Relaxed structures from a DFT study of the aqueous cleavage of the Si-N bond of SiH3-NHSiH3 (a cluster model of hydrogen-rich nitride or polysilazane) by water (helped by H3PO4); 3 further explicit waters

They can include metastable forms and fragments. Learned potentials proposed many of the starting structures.

The reactants' complex (18 H, 1 N, 8 O, 1 P and 2 Si atoms, singlet), relaxed in B3LYP-D4 in a continuum of water:
30
pbc="F F F"
Si 3.206 0.945 -1.145
N 2.034 0.42 0.138
Si 2.166 -1.245 0.856
O -1.567 -2.358 0.746
O -2.861 1.535 -0.066
P -1.392 1.289 0.496
O -1.514 0.149 1.606
O -0.95 2.542 1.19
O -0.505 0.78 -0.632
O 1.642 2.434 2.004
O -1.277 -1.482 -1.822
O -3.78 -0.377 -1.65
H 2.697 2.223 -1.677
H 4.52 1.089 -0.489
H 3.214 -0.125 -2.163
H 2.032 1.142 0.917
H 1.662 -2.176 -0.17
H 1.344 -1.243 2.079
H 3.597 -1.47 1.144
H -1.458 -2.238 -0.227
H -2.444 -2.758 0.857
H -3.224 0.8 -0.651
H -1.559 -0.796 1.265
H 1.032 0.532 -0.242
H 1.659 2.15 2.93
H 0.678 2.52 1.775
H -0.887 -0.633 -1.478
H -0.733 -1.764 -2.572
H -2.961 -0.896 -1.834
H -4.37 -0.989 -1.183

The products' complex (18 H, 1 N, 8 O, 1 P and 2 Si atoms, singlet), relaxed in B3LYP-D4 in a continuum of water:
30
pbc="F F F"
Si -2.9 -0.344 -0.675
N -1.621 0.952 -0.64
Si -0.458 -2.794 2.668
O 1.901 2.08 0.63
O 2.636 -0.085 -0.611
P 1.492 -0.776 -1.468
O 0.788 -1.847 -0.683
O 0.61 0.277 -2.1
O 2.326 -1.557 -2.597
O 0.202 -1.534 1.828
O 0.992 2.956 -1.833
O -0.364 1.098 1.868
H -3.246 -0.538 -2.096
H -2.286 -1.536 -0.07
H -4.034 0.173 0.114
H -1.962 1.86 -0.982
H 0.501 -3.924 2.779
H -0.78 -2.279 4.019
H -1.696 -3.291 2.015
H 1.096 1.826 1.139
H 1.565 2.558 -0.165
H 0.915 1.993 -2.047
H -0.781 0.696 -1.234
H 0.439 -1.66 0.853
H -1.245 1.107 0.328
H -0.179 0.129 1.977
H 2.352 0.748 -0.098
H 1.709 3.287 -2.395
H -0.77 1.397 2.695
H 2.796 -0.975 -3.218

An intermediate (18 H, 1 N, 8 O, 1 P and 2 Si atoms, singlet), relaxed in B3LYP-D4 in a continuum of water:
30
pbc="F F F"
Si 0.979 -0.758 -3.845
N 1.789 -1.803 -2.631
Si 1.531 -1.233 -0.643
O -0.666 -1.879 2.437
O 0.881 1.804 1.31
P 0.12 2.554 0.23
O -0.817 1.507 -0.545
O -0.879 3.58 0.946
O 0.9 3.311 -0.79
O -2.245 0.011 1.184
O 1.334 -0.651 1.131
O -2.43 2.308 2.698
H 1.51 0.607 -3.648
H 1.274 -1.25 -5.208
H -0.468 -0.824 -3.558
H 1.464 -2.775 -2.709
H 2.176 0.047 -0.985
H 0.083 -1.438 -0.835
H 2.349 -2.394 -0.244
H -0.794 -2.813 2.203
H -0.664 -1.853 3.408
H 2.802 -1.846 -2.803
H -1.338 0.908 0.058
H -1.445 3.155 1.657
H -3.066 -0.388 0.857
H -1.745 -0.715 1.626
H 1.137 0.374 1.223
H 0.65 -1.134 1.671
H -2.423 1.428 2.25
H -1.998 2.16 3.554
